Relaxed point defects in Ba2SiTe4 (P21/m)

Each is one defect in a periodic cell, named by the atoms that it adds and removes. Nearby atoms may have rearranged, and its site needn't be the most stable one. Unless it was free, the lattice is the bulk crystal's, which may come from another functional.

One Ba vacancy (Ba23Si12Te48), relaxed in r2SCAN+rVV10:
83
Lattice="0 15.202 0 -10.5749 -22.803 9.1485 11.8969 22.803 9.0825" pbc="T T T"
Si -2.178 1.9 1.936
Te -0.787 7.55 2.425
Te -0.787 11.452 2.425
Te -0.719 -0.051 2.507
Te -0.719 3.851 2.507
Te 3.267 9.501 3.391
Te 3.255 17.102 3.423
Ba 4.05 13.383 3.847
Ba 4.05 20.821 3.847
Ba -3.396 -1.836 3.868
Ba -3.396 5.636 3.868
Ba 0.261 9.501 5.248
Te -6.355 -9.539 5.739
Te -6.355 -1.862 5.739
Te 1.178 6.054 5.742
Te 1.178 12.949 5.742
Te -2.225 0.06 6.599
Te -2.225 3.741 6.599
Te 5.158 11.35 6.625
Te 5.162 15.252 6.639
Te 5.162 18.952 6.639
Te 5.158 22.855 6.625
Te -2.393 -3.833 6.664
Te -2.393 7.634 6.664
Si -8.358 -17.086 7.248
Si -8.358 -9.518 7.248
Si -0.823 -1.922 7.192
Si -0.823 5.722 7.192
Si 6.62 13.294 7.203
Si 6.62 20.91 7.203
Te -5.662 1.9 8.544
Te 1.834 17.102 8.548
Te 9.282 24.703 8.528
Te 9.222 32.304 8.461
Te -5.706 -5.701 8.557
Te 1.777 9.501 8.553
Ba 10.426 20.957 8.633
Ba 10.426 28.449 8.633
Ba -4.526 -9.566 8.68
Ba -4.526 -1.836 8.68
Ba 2.935 5.684 8.674
Ba 2.935 13.319 8.674
Ba -1.556 1.9 9.518
Ba 5.862 24.703 9.548
Ba -9.087 -13.302 9.582
Ba -9.096 -5.701 9.647
Ba -1.644 9.501 9.575
Ba 5.823 17.102 9.552
Te -7.952 -17.047 9.723
Te -7.952 -9.557 9.723
Te -0.471 -1.921 9.692
Te -0.471 5.721 9.692
Te 7.011 13.297 9.683
Te 7.011 20.908 9.683
Si 9.635 32.304 10.929
Si -5.302 1.9 11.038
Si 2.169 9.501 11.02
Si 2.218 17.102 11.001
Si -5.35 -5.701 11.057
Te -3.848 -7.657 11.571
Te -3.848 -3.744 11.571
Te -3.845 -0.051 11.613
Te -3.845 3.851 11.613
Te 3.633 7.546 11.588
Te 3.633 11.456 11.588
Te 3.668 15.145 11.627
Te 3.668 19.06 11.627
Te 0.202 1.9 12.522
Te 0.172 9.501 12.534
Te 7.67 17.102 12.476
Te 7.678 24.703 12.494
Ba 0.995 5.67 12.985
Ba 0.995 13.333 12.985
Ba -2.803 -5.701 14.343
Ba -2.751 1.9 14.382
Ba 4.723 9.501 14.358
Ba 4.758 17.102 14.387
Te -1.959 -1.894 14.832
Te -1.959 5.694 14.832
Te 2.108 3.739 15.779
Te 2.06 7.652 15.759
Te 2.06 11.35 15.759
Te 2.108 15.263 15.779

One interstitial H atom (Ba16HSi8Te32, charge +1), relaxed in r2SCAN+rVV10:
57
Lattice="-4.4063 7.601 -9.1045 -4.4063 -7.601 -9.1045 -14.9811 0 0.044" pbc="T T T"
Te -16.979 -0.052 -15.804
Te -9.563 -0.049 -15.752
Te -20.462 1.815 -14.778
Te -13.025 1.89 -14.801
Ba -19.65 -1.86 -14.316
Ba -12.238 -1.842 -14.334
Ba -8.495 1.813 -13.018
Ba -16.026 1.847 -12.936
Te -7.689 -1.875 -12.538
Te -15.217 -1.77 -12.476
Te -18.554 -3.872 -11.589
Te -11.153 -3.861 -11.643
Te -11.166 0.036 -11.587
Te -11.125 3.716 -11.621
Te -18.619 3.754 -11.543
Te -18.722 0.041 -11.441
Si -9.709 -1.913 -11.052
Si -17.167 5.706 -10.999
Si -9.694 5.653 -11.029
Si -17.204 -1.879 -10.942
Te -7.008 -5.754 -9.685
Te -14.446 -5.67 -9.695
Te -7.14 2.177 -9.676
Ba -5.884 -2.169 -9.6
Te -14.434 1.893 -9.644
Ba -5.766 5.794 -9.567
Ba -13.402 -1.928 -9.531
Ba -13.411 5.622 -9.536
H -8.113 3.731 -9.166
Ba -10.573 1.816 -8.664
Ba -17.858 -5.698 -8.632
Ba -10.419 -5.513 -8.646
Te -9.312 -1.869 -8.563
Ba -17.818 1.953 -8.606
Te -16.808 -1.927 -8.463
Te -9.185 5.447 -8.543
Te -16.821 5.722 -8.502
Si -14.067 -5.724 -7.212
Si -6.607 -5.701 -7.194
Si -6.604 1.927 -7.179
Si -14.103 1.892 -7.139
Te -5.185 -0.066 -6.856
Te -12.68 -3.754 -6.574
Te -5.136 -3.771 -6.599
Te -12.679 -0.078 -6.589
Te -12.638 3.83 -6.576
Te -5.168 3.862 -6.617
Te -8.627 1.845 -5.74
Te -16.098 1.905 -5.615
Ba -15.322 -1.908 -5.218
Ba -7.779 -1.863 -5.239
Ba -4.121 1.811 -3.891
Ba -11.528 1.859 -3.831
Te -10.759 -1.917 -3.409
Te -3.277 -1.868 -3.397
Te -14.195 0.061 -2.469
Te -6.723 0.03 -2.313

One interstitial H atom (Ba16HSi8Te32, charge -1), loosely relaxed in r2SCAN+rVV10:
57
Lattice="-4.4063 7.601 -9.1045 -4.4063 -7.601 -9.1045 -14.9811 0 0.044" pbc="T T T"
Te -9.582 -0.078 -15.775
Te -17.284 0.117 -15.806
Te -12.938 1.867 -14.752
Te -20.534 1.789 -14.712
Ba -19.735 -1.847 -14.361
Ba -12.162 -1.955 -14.268
Ba -15.955 1.655 -12.97
Ba -8.53 1.813 -12.93
Te -15.192 -1.886 -12.461
Te -7.697 -1.763 -12.449
Te -18.728 0.053 -11.592
Te -18.442 3.721 -11.568
Te -18.604 -3.836 -11.503
Te -11.289 -0.004 -11.46
Te -11.07 3.749 -11.474
Te -10.973 -3.884 -11.426
Si -17.176 5.804 -11.054
Si -17.223 -1.84 -10.971
Si -9.629 5.722 -10.99
Si -9.676 -1.829 -10.894
Te -14.442 -5.751 -9.765
Te -6.99 -5.543 -9.653
Te -14.592 2.226 -9.722
Te -6.949 2.047 -9.646
Ba -5.779 5.614 -9.554
Ba -5.839 -1.916 -9.515
Ba -13.408 5.788 -9.532
Ba -13.436 -2.22 -9.446
Ba -17.867 -5.778 -8.651
Ba -10.408 -5.877 -8.586
Ba -17.973 1.887 -8.64
Ba -10.432 1.884 -8.593
Te -16.882 5.862 -8.553
Te -16.879 -1.658 -8.496
Te -9.207 5.799 -8.506
Te -9.205 -1.629 -8.441
H -14.953 -3.881 -7.52
Si -14.157 2.046 -7.26
Si -6.558 -5.682 -7.189
Si -14.187 -5.189 -7.244
Si -6.626 1.957 -7.147
Te -12.868 -0.023 -6.765
Te -5.064 -3.775 -6.588
Te -5.259 -0.048 -6.605
Te -12.606 3.924 -6.633
Te -12.185 -3.732 -6.469
Te -5.098 3.837 -6.533
Te -16.141 2.151 -5.725
Te -8.625 1.997 -5.629
Ba -15.204 -2.27 -5.32
Ba -7.81 -2.051 -5.21
Ba -11.67 1.887 -3.901
Ba -4.01 1.798 -3.823
Te -3.216 -1.862 -3.398
Te -10.745 -1.587 -3.404
Te -14.37 0.021 -2.579
Te -6.726 0.015 -2.512

One interstitial H atom (Ba16HSi8Te32, atomic moments summing to 0.6 μB), loosely relaxed in r2SCAN+rVV10:
57
Lattice="-4.4063 7.601 -9.1045 -4.4063 -7.601 -9.1045 -14.9811 0 0.044" pbc="T T T"
Te -9.743 -0.073 -15.758
Te -16.917 -0.204 -15.666
Te -13.009 2.129 -14.804
Te -20.461 1.461 -14.678
Ba -19.584 -1.97 -14.254
Ba -12.3 -1.99 -14.338
Ba -8.533 1.875 -13.007
Ba -15.908 1.622 -12.913
Te -7.695 -1.767 -12.554
Te -15.149 -1.969 -12.323
Te -11.233 0.036 -11.606
Te -18.498 3.727 -11.647
Te -11.106 3.782 -11.591
Te -11.057 -3.872 -11.528
Te -18.681 0.038 -11.515
Te -18.516 -3.829 -11.264
Si -9.692 -1.846 -11.026
Si -17.165 5.745 -11.043
Si -9.65 5.717 -11.031
Si -17.151 -1.8 -10.804
Te -7.02 -5.569 -9.702
Te -6.94 1.986 -9.695
Te -14.395 2.134 -9.675
Te -14.422 -5.838 -9.612
Ba -5.936 -1.88 -9.564
Ba -5.837 5.583 -9.576
Ba -13.243 -1.967 -9.456
Ba -13.371 5.756 -9.505
Ba -10.401 1.89 -8.699
Ba -17.884 2.027 -8.651
Ba -17.954 -5.974 -8.557
Ba -10.427 -5.865 -8.633
Te -9.246 5.742 -8.555
Te -9.357 -1.736 -8.53
Te -16.847 5.722 -8.529
Te -16.658 -1.327 -8.41
H -15.55 -3.726 -7.532
Si -14.684 -4.954 -7.299
Si -6.623 -5.621 -7.228
Si -6.59 1.934 -7.195
Si -14.059 1.969 -7.202
Te -5.035 -3.756 -6.695
Te -5.129 -0.014 -6.691
Te -12.634 -0.007 -6.615
Te -12.527 3.897 -6.588
Te -5.14 3.87 -6.563
Te -12.549 -3.933 -6.514
Te -8.614 1.888 -5.7
Te -16.046 1.994 -5.67
Ba -7.754 -1.887 -5.29
Ba -15.251 -1.902 -5.23
Ba -4.033 1.871 -3.856
Ba -11.593 1.941 -3.772
Te -3.236 -1.855 -3.437
Te -10.736 -1.654 -3.403
Te -14.307 0.047 -2.468
Te -6.715 0.043 -2.519

One interstitial B atom (BBa16Si8Te32, charge +3), loosely relaxed in r2SCAN+rVV10:
57
Lattice="-4.4063 7.601 -9.1045 -4.4063 -7.601 -9.1045 -14.9811 0 0.044" pbc="T T T"
Te -9.655 0.005 -15.762
Te -16.884 -0.089 -15.558
Te -12.844 2.299 -14.977
Te -20.382 1.742 -14.572
Ba -12.318 -1.866 -14.436
Ba -19.672 -1.886 -14.322
Ba -8.535 1.926 -12.939
Ba -15.849 2.037 -12.89
Te -7.789 -1.713 -12.675
Te -15.226 -2.311 -12.417
Te -11.181 -3.813 -11.69
Te -11.276 0.107 -11.678
Te -11.18 3.814 -11.661
Te -18.512 0.033 -11.548
Te -18.627 3.727 -11.487
Si -9.798 -1.824 -11.136
Si -9.729 5.757 -11.075
Si -17.124 -1.91 -10.943
Si -17.144 5.651 -10.932
Te -18.866 -3.84 -10.754
Te -6.983 -5.651 -9.905
Ba -6.249 -1.396 -9.663
Te -7.046 2.065 -9.73
Te -14.649 1.41 -9.58
Ba -5.993 5.69 -9.633
Te -14.328 -5.759 -9.539
Ba -13.217 -1.976 -9.498
Ba -13.238 5.812 -9.484
Ba -10.465 -5.645 -8.71
B -18.629 -3.317 -8.655
Ba -10.512 1.909 -8.716
Te -9.5 -1.845 -8.616
Te -9.396 5.769 -8.582
Ba -17.928 1.975 -8.522
Te -16.651 5.43 -8.46
Ba -17.544 -6.388 -8.433
Te -16.918 -1.993 -8.332
Si -6.585 -5.671 -7.484
Si -6.661 1.997 -7.231
Si -14.129 1.769 -7.137
Si -13.984 -5.783 -7.021
Te -4.876 -3.728 -6.989
Te -5.235 0.01 -6.669
Te -12.739 3.775 -6.652
Te -5.199 3.941 -6.662
Te -12.615 -0.119 -6.555
Te -12.645 -3.753 -6.527
Te -8.674 2.005 -5.759
Te -16.063 1.881 -5.536
Ba -7.905 -1.74 -5.263
Ba -15.232 -1.904 -5.071
Ba -11.536 1.78 -3.851
Ba -4.146 1.942 -3.943
Te -3.34 -1.886 -3.515
Te -10.734 -1.937 -3.318
Te -6.748 0.121 -2.521
Te -14.193 0.03 -2.359

One interstitial B atom (BBa16Si8Te32, charge +1), loosely relaxed in r2SCAN+rVV10:
57
Lattice="-4.4063 7.601 -9.1045 -4.4063 -7.601 -9.1045 -14.9811 0 0.044" pbc="T T T"
Te -17.298 0.213 -15.925
Te -9.7 -0.096 -15.689
Te -13.025 2.038 -14.758
Te -20.539 1.871 -14.394
Ba -12.283 -2.009 -14.347
Ba -19.575 -1.78 -14.175
Ba -15.996 1.768 -12.922
Ba -8.589 1.96 -12.95
Te -7.688 -1.765 -12.562
Te -15.171 -1.877 -12.488
Te -11.2 0.081 -11.652
Te -11.024 -3.851 -11.585
Te -18.573 3.732 -11.556
Te -18.683 -3.914 -11.451
Te -11.149 3.807 -11.505
Si -9.681 -1.818 -11.051
Te -18.402 -0.073 -11.008
Si -17.164 5.714 -10.963
Si -9.704 5.761 -10.958
Si -17.055 -2.147 -10.909
Te -14.418 -5.718 -10.279
Te -6.995 -5.643 -9.679
Te -6.946 1.949 -9.701
Te -14.541 2.055 -9.719
Ba -13.096 -1.899 -9.596
Ba -13.398 5.781 -9.591
Ba -6.022 -1.955 -9.546
Ba -5.935 5.627 -9.522
Ba -10.399 1.903 -8.652
Ba -10.392 -5.644 -8.624
B -15.013 -4.607 -8.588
Ba -18.013 -5.953 -8.504
Te -16.296 -2.776 -8.457
Te -9.416 -1.766 -8.53
Ba -17.865 2.26 -8.506
Te -16.781 5.797 -8.455
Te -9.335 5.85 -8.475
Si -14.124 2.08 -7.257
Si -6.643 -5.691 -7.187
Si -6.584 1.866 -7.213
Si -14.257 -5.289 -6.884
Te -12.817 0.02 -6.768
Te -5.137 -3.767 -6.665
Te -5.058 -0.054 -6.706
Te -12.611 3.994 -6.687
Te -5.213 3.855 -6.553
Te -12.499 -3.575 -6.377
Te -8.591 1.775 -5.688
Te -16.012 2.088 -5.597
Ba -7.763 -1.892 -5.235
Ba -15.276 -1.838 -5.074
Ba -11.821 1.9 -4.042
Ba -4.033 1.846 -3.857
Te -3.305 -1.876 -3.382
Te -10.797 -1.638 -3.398
Te -6.731 0.094 -2.485
Te -14.307 0.014 -2.345

One interstitial B atom (BBa16Si8Te32, charge -1), loosely relaxed in r2SCAN+rVV10:
57
Lattice="-4.4063 7.601 -9.1045 -4.4063 -7.601 -9.1045 -14.9811 0 0.044" pbc="T T T"
Te -17.221 0.189 -15.872
Te -9.602 -0.073 -15.693
Te -12.997 1.884 -14.764
Te -20.781 1.46 -14.291
Ba -12.239 -1.809 -14.246
Ba -19.371 -1.885 -14.055
Ba -16.107 1.955 -13.089
Te -15.368 -1.785 -13
Ba -8.84 2.027 -12.945
Te -7.728 -1.867 -12.538
Te -18.681 3.801 -11.557
Te -11.172 -3.805 -11.484
Te -11.21 0.047 -11.4
Te -11.343 3.855 -11.409
Te -18.509 0.096 -11.302
Te -18.512 -3.749 -11.226
Si -17.216 5.748 -10.96
Si -9.668 5.688 -10.966
Si -9.686 -1.878 -10.938
Si -16.85 -1.807 -10.815
Te -14.491 -5.686 -10.026
Te -14.768 1.7 -9.794
Te -6.966 -5.843 -9.741
Ba -13.769 -1.918 -9.704
Te -6.903 1.889 -9.693
Ba -13.498 6.039 -9.665
Ba -5.873 -1.787 -9.598
Ba -5.938 5.714 -9.556
Ba -10.319 -5.731 -8.669
Ba -10.268 1.969 -8.63
Ba -17.988 2.155 -8.575
Ba -17.929 -5.927 -8.548
Te -9.16 -1.847 -8.487
Te -16.821 5.689 -8.472
Te -9.278 5.702 -8.469
Si -14.007 -5.359 -7.562
Te -16.511 -2.958 -7.522
Si -14.129 2.002 -7.394
Si -6.643 -5.747 -7.248
Si -6.592 1.818 -7.184
Te -12.678 3.984 -6.975
Te -12.37 -3.587 -6.866
Te -12.61 0.096 -6.881
Te -5.221 -3.777 -6.774
B -15.648 -4.775 -6.638
Te -4.987 -0.035 -6.619
Te -5.316 3.881 -6.6
Te -15.99 2.044 -5.681
Te -8.574 1.662 -5.636
Ba -7.734 -1.903 -5.229
Ba -14.846 -1.64 -5.046
Ba -11.75 2.163 -4.024
Ba -4.052 2.058 -3.875
Te -10.914 -1.801 -3.515
Te -3.303 -2.076 -3.428
Te -6.591 0.088 -2.503
Te -14.213 0.167 -2.338

One interstitial B atom (BBa16Si8Te32, charge -3), loosely relaxed in r2SCAN+rVV10:
57
Lattice="-4.4063 7.601 -9.1045 -4.4063 -7.601 -9.1045 -14.9811 0 0.044" pbc="T T T"
Te -17.233 0.25 -16.075
Te -9.694 -0.048 -15.799
Te -20.488 1.526 -14.254
Ba -12.205 -1.667 -14.191
Te -13.014 1.979 -14.134
Ba -19.272 -1.82 -14.046
Te -15.382 -1.915 -13.214
Ba -16.155 1.618 -13.07
Ba -8.754 1.948 -13.07
Te -7.769 -1.796 -12.547
Te -18.534 3.809 -11.56
Te -11.178 -3.811 -11.403
Te -11.149 0.058 -11.368
Te -11.184 3.818 -11.357
Te -18.501 -3.804 -11.315
Te -18.452 -0.059 -11.07
Si -17.1 5.789 -10.995
Si -16.74 -1.982 -10.904
Si -9.669 -1.892 -10.869
Si -9.627 5.72 -10.874
Te -6.747 -5.751 -10.214
Te -14.698 -5.46 -10.205
Te -14.708 1.859 -9.888
Ba -13.707 -1.888 -9.838
Te -6.913 1.856 -9.711
Ba -13.429 5.98 -9.698
Ba -5.892 -2.007 -9.609
Ba -5.938 5.766 -9.605
Ba -10.259 1.9 -8.58
Ba -17.945 2.202 -8.553
Ba -18.021 -5.907 -8.473
Te -16.722 5.747 -8.479
Ba -9.984 -5.602 -8.421
Te -9.187 -1.941 -8.389
Te -9.24 5.798 -8.377
B -15.169 -4.491 -8.348
Te -16.529 -2.845 -7.872
Si -14.17 2.003 -7.463
Si -6.893 -5.727 -7.398
Si -6.595 1.802 -7.203
Te -12.78 0 -6.952
Te -12.665 3.941 -6.982
Si -14.31 -5.337 -6.793
Te -5.241 -3.842 -6.785
Te -4.984 -0.046 -6.659
Te -5.359 3.906 -6.654
Te -12.536 -3.603 -6.379
Te -15.951 2.057 -5.654
Te -8.547 1.584 -5.61
Ba -7.66 -2.033 -5.132
Ba -15.127 -1.679 -5.021
Ba -11.881 2.085 -4.133
Ba -4.133 2.084 -3.892
Te -10.78 -1.419 -3.497
Te -3.346 -2.165 -3.438
Te -6.56 0.126 -2.365
Te -14.233 0.116 -2.284

One interstitial B atom (BBa16Si8Te32, charge -2, atomic moments summing to 0.4 μB), relaxed in r2SCAN+rVV10:
57
Lattice="-4.4063 7.601 -9.1045 -4.4063 -7.601 -9.1045 -14.9811 0 0.044" pbc="T T T"
Te -9.647 -0.086 -15.827
Te -17.345 0.217 -15.821
Te -12.995 1.836 -14.795
Ba -12.192 -1.855 -14.228
Te -20.848 1.508 -14.192
Ba -19.471 -1.859 -14.051
Ba -16.105 1.948 -13.123
Te -15.325 -1.793 -13.03
Ba -8.914 1.947 -13.018
Te -7.781 -1.801 -12.541
Te -18.633 3.759 -11.488
Te -11.124 -3.799 -11.393
Te -11.277 0.031 -11.367
Te -11.347 3.844 -11.428
Te -18.482 0.061 -11.311
Te -18.524 -3.78 -11.243
Si -9.669 5.679 -11.015
Si -9.687 -1.835 -10.878
Si -17.197 5.729 -10.905
Si -16.839 -1.86 -10.843
Te -14.411 -5.645 -10.007
Te -7.081 -5.82 -9.811
Te -14.737 1.751 -9.81
Ba -13.787 -1.939 -9.707
Te -6.904 1.936 -9.722
Ba -5.856 -1.787 -9.628
Ba -5.977 5.687 -9.614
Ba -13.478 6.031 -9.64
Ba -10.392 -5.89 -8.677
Ba -10.28 2.002 -8.634
Ba -17.947 2.084 -8.558
Te -9.096 -1.633 -8.457
Te -9.326 5.707 -8.495
Ba -17.71 -5.908 -8.436
Te -16.752 5.646 -8.427
Si -14.062 -5.243 -7.461
Te -16.564 -2.833 -7.491
Si -14.136 2.013 -7.388
Si -6.676 -5.751 -7.337
Si -6.59 1.831 -7.219
Te -12.218 -3.58 -6.977
Te -12.6 0.123 -6.888
Te -12.701 3.992 -6.891
Te -5.232 -3.808 -6.834
Te -5.027 -0.055 -6.644
Te -5.265 3.875 -6.647
B -15.654 -4.637 -6.518
Te -15.977 1.98 -5.656
Te -8.556 1.729 -5.638
Ba -7.749 -1.955 -5.255
Ba -14.701 -1.796 -5.053
Ba -11.751 2.134 -3.982
Ba -4.068 2.071 -3.895
Te -3.328 -2.111 -3.489
Te -10.917 -1.771 -3.495
Te -6.621 0.062 -2.571
Te -14.216 0.13 -2.261

One interstitial B atom (BBa16Si8Te32, atomic moments summing to 0.5 μB), loosely relaxed in r2SCAN+rVV10:
57
Lattice="-4.4063 7.601 -9.1045 -4.4063 -7.601 -9.1045 -14.9811 0 0.044" pbc="T T T"
Te -17.358 0.254 -15.944
Te -9.677 -0.095 -15.733
Te -13.01 2.008 -14.777
Ba -12.269 -1.972 -14.33
Te -20.493 1.938 -14.286
Ba -19.572 -1.744 -14.15
Ba -8.624 1.922 -12.966
Ba -15.993 1.743 -12.915
Te -7.679 -1.72 -12.564
Te -15.174 -1.87 -12.473
Te -10.977 -3.872 -11.614
Te -11.25 0.055 -11.591
Te -18.556 3.735 -11.555
Te -18.671 -3.908 -11.459
Te -11.144 3.814 -11.474
Si -9.68 -1.821 -11.057
Te -18.436 -0.065 -11.035
Si -9.69 5.77 -10.952
Si -17.063 -2.126 -10.879
Si -17.152 5.713 -10.944
Te -14.462 -5.72 -10.322
Te -7.046 -5.621 -9.705
Te -6.964 1.97 -9.708
Te -14.559 2.138 -9.736
Ba -6.007 -1.98 -9.551
Ba -13.427 5.823 -9.586
Ba -13.127 -2.119 -9.548
Ba -5.911 5.63 -9.53
Ba -10.421 1.883 -8.653
Ba -10.425 -5.637 -8.62
B -15.074 -4.552 -8.597
Ba -17.814 -5.943 -8.477
Te -9.396 -1.795 -8.54
Ba -17.874 2.225 -8.517
Te -9.317 5.883 -8.47
Te -16.352 -2.679 -8.441
Te -16.794 5.744 -8.425
Si -14.109 2.076 -7.291
Si -6.633 -5.702 -7.227
Si -6.597 1.867 -7.223
Si -14.296 -5.203 -6.928
Te -12.815 0 -6.827
Te -5.131 -3.786 -6.686
Te -5.08 -0.063 -6.716
Te -12.614 4.002 -6.693
Te -5.214 3.844 -6.554
Te -12.459 -3.593 -6.283
Te -8.591 1.78 -5.688
Te -15.999 2.044 -5.623
Ba -7.768 -1.919 -5.226
Ba -15.239 -1.82 -5.075
Ba -11.831 1.86 -4.053
Ba -4.005 1.811 -3.872
Te -3.296 -1.885 -3.388
Te -10.8 -1.647 -3.399
Te -6.725 0.095 -2.481
Te -14.297 0.019 -2.312

One interstitial B atom (BBa16Si8Te32, charge +2, atomic moments summing to 0.4 μB), loosely relaxed in r2SCAN+rVV10:
57
Lattice="-4.4063 7.601 -9.1045 -4.4063 -7.601 -9.1045 -14.9811 0 0.044" pbc="T T T"
Te -9.52 -0.089 -15.592
Te -17.473 0.019 -15.643
Te -20.784 2.49 -15.105
Te -12.711 2.299 -14.717
Ba -19.799 -2.251 -14.285
Ba -12.15 -2.031 -14.217
Ba -15.96 1.854 -12.961
Ba -8.528 1.879 -12.737
Te -15.254 -1.943 -12.573
Te -7.683 -1.732 -12.44
Te -18.694 3.658 -11.677
Te -18.645 -0.037 -11.519
Te -11.209 0.073 -11.491
Te -18.687 -3.991 -11.448
Te -11.004 -3.844 -11.392
Te -11.097 3.832 -11.403
Si -17.244 -2.03 -11.07
Si -17.21 5.575 -11.116
Si -9.667 -1.809 -10.888
Si -9.673 5.786 -10.809
Te -14.598 -5.598 -9.795
Te -14.656 1.611 -9.705
Te -6.799 -5.661 -9.631
Ba -13.389 -1.919 -9.57
Te -6.905 2.032 -9.6
Ba -13.455 5.774 -9.568
Ba -5.887 -1.893 -9.518
Ba -5.864 5.602 -9.477
Ba -18.026 -6.218 -8.824
Ba -18.022 1.977 -8.662
Ba -10.332 1.901 -8.576
Te -16.9 5.555 -8.594
Ba -10.272 -5.709 -8.5
Te -16.91 -1.952 -8.376
Te -9.226 -1.77 -8.417
Te -9.265 5.869 -8.323
Si -14.165 -5.523 -7.358
Si -14.119 1.851 -7.276
Si -6.395 -5.689 -7.175
B -17.653 -3.64 -7.15
Si -6.569 1.961 -7.109
Te -12.687 3.842 -6.759
Te -12.588 -3.745 -6.668
Te -12.619 -0.043 -6.686
Te -5.152 -0.022 -6.618
Te -4.801 -3.687 -6.483
Te -5.079 3.869 -6.495
Te -16.118 1.815 -5.74
Te -8.558 1.962 -5.576
Ba -15.266 -1.83 -5.244
Ba -7.724 -1.74 -5.081
Ba -11.634 1.944 -3.957
Ba -4.043 1.847 -3.779
Te -10.779 -2.034 -3.475
Te -3.297 -1.806 -3.272
Te -14.214 -0.058 -2.611
Te -6.731 0.127 -2.288

One interstitial Na atom (Ba16NaSi8Te32, charge +1), relaxed in r2SCAN+rVV10:
57
Lattice="-4.4063 7.601 -9.1045 -4.4063 -7.601 -9.1045 -14.9811 0 0.044" pbc="T T T"
Te -9.612 -0.22 -15.75
Te -17.308 -0.065 -15.593
Te -13.167 1.475 -14.886
Te -20.56 2.403 -14.678
Ba -12.317 -2.061 -14.396
Ba -19.645 -2.198 -14.135
Ba -8.603 1.77 -13.006
Ba -15.977 1.757 -12.867
Te -7.746 -1.968 -12.618
Te -15.196 -1.879 -12.405
Te -11.257 3.695 -11.764
Te -11.145 -3.984 -11.692
Te -11.19 -0.052 -11.599
Te -18.721 0.006 -11.46
Te -18.512 3.732 -11.423
Te -18.528 -3.879 -11.168
Si -9.769 5.597 -11.167
Si -9.746 -2.015 -11.09
Si -17.148 -1.83 -10.836
Si -17.154 5.719 -10.803
Te -7.131 -6.014 -9.783
Te -7.042 1.781 -9.758
Te -14.471 -5.646 -9.555
Ba -6.06 -1.916 -9.621
Te -14.37 2.146 -9.649
Ba -5.959 5.549 -9.564
Ba -13.177 -2.066 -9.522
Ba -13.319 5.685 -9.467
Ba -10.47 1.977 -8.771
Ba -10.551 -5.869 -8.718
Te -9.454 5.595 -8.662
Te -9.407 -2.131 -8.603
Ba -17.817 1.904 -8.558
Ba -17.88 -5.98 -8.478
Te -16.405 -1.421 -8.46
Te -16.737 5.708 -8.324
Si -6.796 -6.025 -7.315
Si -6.646 1.776 -7.279
Si -13.993 1.929 -7.182
Si -14.14 -5.592 -7.063
Te -5.611 -3.925 -6.754
Te -5.167 -0.163 -6.687
Te -12.499 -0.013 -6.725
Te -5.21 3.715 -6.683
Te -12.47 -3.81 -6.534
Te -12.547 3.851 -6.502
Na -18.083 -2.618 -6.377
Te -8.667 1.765 -5.799
Te -15.963 1.801 -5.592
Ba -8.016 -1.846 -5.318
Ba -14.859 -1.808 -5.057
Ba -4.08 1.794 -3.921
Ba -11.595 1.883 -3.743
Te -3.232 -2.045 -3.447
Te -10.805 -1.713 -3.272
Te -6.765 -0.023 -2.585
Te -14.265 0.029 -2.257

One interstitial Na atom (Ba16NaSi8Te32, charge -1), relaxed in r2SCAN+rVV10:
57
Lattice="-4.4063 7.601 -9.1045 -4.4063 -7.601 -9.1045 -14.9811 0 0.044" pbc="T T T"
Te -9.652 -0.182 -15.919
Te -17.343 -0.035 -15.593
Te -13.118 1.419 -14.862
Te -20.604 2.529 -14.636
Ba -12.115 -2.039 -14.266
Ba -19.501 -2.246 -14.034
Te -7.668 -1.861 -13.22
Ba -8.649 1.647 -13.115
Ba -15.965 1.727 -12.869
Te -15.185 -1.875 -12.376
Te -11.194 3.725 -11.736
Te -10.999 -3.895 -11.574
Te -11.108 -0.049 -11.512
Te -18.713 0.006 -11.363
Te -18.466 3.76 -11.411
Si -9.754 5.671 -11.152
Te -18.484 -3.852 -11.032
Si -9.452 -1.94 -10.926
Si -17.108 5.751 -10.761
Si -17.102 -1.799 -10.745
Te -7.205 -5.831 -9.873
Te -7.092 1.849 -9.876
Ba -6.423 -1.967 -9.807
Te -14.342 2.194 -9.651
Ba -5.996 5.561 -9.654
Te -14.425 -5.581 -9.533
Ba -13.051 -2.039 -9.486
Ba -13.305 5.729 -9.473
Ba -10.431 1.96 -8.768
Ba -10.543 -5.755 -8.66
Ba -17.737 1.933 -8.555
Te -9.406 5.679 -8.645
Ba -17.796 -5.997 -8.433
Te -16.282 -1.359 -8.402
Te -16.71 5.727 -8.28
Te -9.646 -2.044 -8.136
Si -6.83 -5.957 -7.402
Si -6.64 1.833 -7.398
Si -13.97 1.965 -7.167
Si -14.169 -5.536 -7.007
Te -5.181 -0.136 -6.881
Te -5.61 -3.886 -6.822
Te -5.162 3.749 -6.801
Te -12.46 0.035 -6.712
Te -12.45 3.872 -6.556
Te -12.463 -3.791 -6.48
Na -18.09 -2.557 -6.43
Te -8.58 1.912 -5.801
Te -15.936 1.818 -5.549
Ba -7.913 -1.747 -5.295
Ba -14.826 -1.758 -5.033
Ba -4.123 1.921 -4.016
Ba -11.575 1.925 -3.739
Te -3.257 -1.878 -3.517
Te -10.797 -1.666 -3.283
Te -6.744 0.075 -2.528
Te -14.243 0.061 -2.22
